Relaxed structures: GaSb/In0.9375Al0.0625As on InAs(110)

Each layer is strained to the substrate's lattice, and an alloy is one quasirandom cell.

Bulk In0.9375Al0.0625As, strained in its (110) plane (In0.9375Al0.0625As), relaxed in r2SCAN+rVV10:
{"group": "Pmm2", "cell": {"a": 8.543, "b": 8.607, "c": 12.172}, "sites": [["Al", "1d", 0.5, 0.5, 0.7499], ["As", "2e", 0.25, 0, 0.8752], ["As", "2e", 0.2511, 0, 0.3777], ["As", "2f", 0.25, 0.5, 0.3753], ["As", "2f", 0.2618, 0.5, 0.8677], ["As", "2g", 0, 0.25, 0.6254], ["As", "2g", 0, 0.2511, 0.123], ["As", "2h", 0.5, 0.25, 0.1252], ["As", "2h", 0.5, 0.2619, 0.6329], ["In", "1a", 0, 0, 0.2498], ["In", "1a", 0, 0, 0.7497], ["In", "1b", 0, 0.5, 0.2492], ["In", "1b", 0, 0.5, 0.7499], ["In", "1c", 0.5, 0, 0.2502], ["In", "1c", 0.5, 0, 0.7495], ["In", "1d", 0.5, 0.5, 0.2497], ["In", "4i", 0.252, 0.2525, 0.9973], ["In", "4i", 0.2526, 0.252, 0.5021]]}

A superlattice of the two layers (2 Al, 32 As, 32 Ga, 30 In and 32 Sb atoms), relaxed in r2SCAN:
128
Lattice="8.6069 0 0 0 12.172 0 0 0 34.4036" pbc="T T T"
Ga 4.324 0.076 1.034
Ga 8.586 0.076 1.034
Ga 4.325 6.234 1.03
Ga 8.585 6.234 1.03
Sb 6.455 10.675 1.011
Sb 2.152 4.725 1.093
Sb 6.455 4.683 1.131
Sb 2.152 10.758 1.134
Sb 4.308 1.625 3.197
Sb 8.602 1.625 3.197
Ga 2.152 3.165 3.23
Sb 4.306 7.723 3.225
Sb 8.605 7.723 3.225
Ga 6.455 9.252 3.238
Ga 6.455 3.158 3.276
Ga 2.152 9.244 3.284
Ga 0.002 0.124 5.38
Ga 4.302 0.124 5.38
Sb 2.152 4.664 5.41
Sb 6.455 4.674 5.431
Ga 0.002 6.197 5.385
Ga 4.301 6.197 5.385
Sb 2.152 10.767 5.432
Sb 6.455 10.771 5.399
Sb -0.001 1.633 7.553
Sb 4.304 1.633 7.553
Ga 2.152 3.157 7.582
Ga 6.455 3.158 7.591
Sb 0.001 7.718 7.55
Sb 4.303 7.718 7.55
Ga 2.152 9.245 7.588
Ga 6.455 9.247 7.566
Ga 4.304 0.114 9.715
Ga 8.606 0.114 9.715
Sb 2.152 4.676 9.747
Ga 0 6.204 9.716
Ga 4.304 6.204 9.716
Sb 6.455 10.757 9.742
Sb 6.455 4.676 9.752
Sb 2.152 10.761 9.751
Sb -0.001 1.631 11.878
Sb 4.304 1.631 11.878
Ga 2.152 3.159 11.921
Ga 6.455 3.159 11.921
Sb 0 7.72 11.878
Sb 4.303 7.72 11.878
Ga 2.152 9.245 11.921
Ga 6.455 9.246 11.922
Ga 4.305 0.114 14.035
Ga 8.606 0.114 14.035
Ga 0 6.204 14.035
Ga 4.304 6.204 14.035
Sb 2.152 4.676 14.094
Sb 6.455 4.676 14.088
Sb 2.152 10.761 14.089
Sb 6.455 10.757 14.102
Sb -0.001 1.629 16.187
Sb 4.304 1.629 16.187
Sb 0.001 7.714 16.192
Sb 4.303 7.714 16.192
Ga 2.152 3.149 16.269
Ga 6.455 3.15 16.258
Ga 2.152 9.237 16.261
Ga 6.455 9.236 16.289
As 6.455 4.449 18.336
As 2.152 10.548 18.333
As 2.152 4.439 18.357
In 0.002 5.971 18.397
In 4.301 5.971 18.397
As 6.455 10.545 18.372
In 0 12.072 18.402
In 4.303 12.072 18.402
In 2.152 2.92 20.533
In 6.455 2.917 20.492
As 0 7.493 20.537
As 4.304 7.493 20.537
In 2.152 9.007 20.479
In 6.455 9.009 20.537
As 4.309 1.391 20.569
As 8.602 1.391 20.569
As 6.455 4.457 22.635
As 2.152 10.528 22.632
As 2.152 4.496 22.666
In 4.323 6.005 22.704
In 8.587 6.005 22.704
In 4.325 12.016 22.705
In 8.585 12.016 22.705
As 6.455 10.44 22.777
As 0.001 1.411 24.815
As 4.303 1.411 24.815
In 2.152 2.934 24.786
In 6.455 2.927 24.776
As 4.407 7.591 24.818
As 8.504 7.591 24.818
In 2.152 9.01 24.78
Al 6.455 9.014 24.809
As 6.455 10.456 26.832
As 2.152 4.483 26.914
As 6.455 4.453 26.919
In 4.32 5.997 26.93
In 8.59 5.997 26.93
As 2.152 10.539 26.92
In 4.324 12.029 26.938
In 8.587 12.029 26.938
As 4.313 1.382 29.096
As 8.598 1.382 29.096
In 2.152 2.925 29.054
In 6.455 2.918 29.054
As 0 7.494 29.094
As 4.304 7.494 29.094
In 2.152 9.008 29.053
In 6.455 9.009 29.051
As 2.152 4.479 31.194
As 6.455 4.451 31.191
As 2.152 10.538 31.188
In 4.32 5.991 31.259
In 8.59 5.991 31.259
As 6.455 10.451 31.276
In 4.323 12.026 31.257
In 8.588 12.026 31.257
In 2.152 2.944 33.324
In 6.455 2.938 33.336
In 2.152 9.027 33.33
Al 6.455 9.012 33.288
As 0.001 1.416 33.386
As 4.303 1.416 33.386
As 4.401 7.594 33.378
As 8.509 7.594 33.378
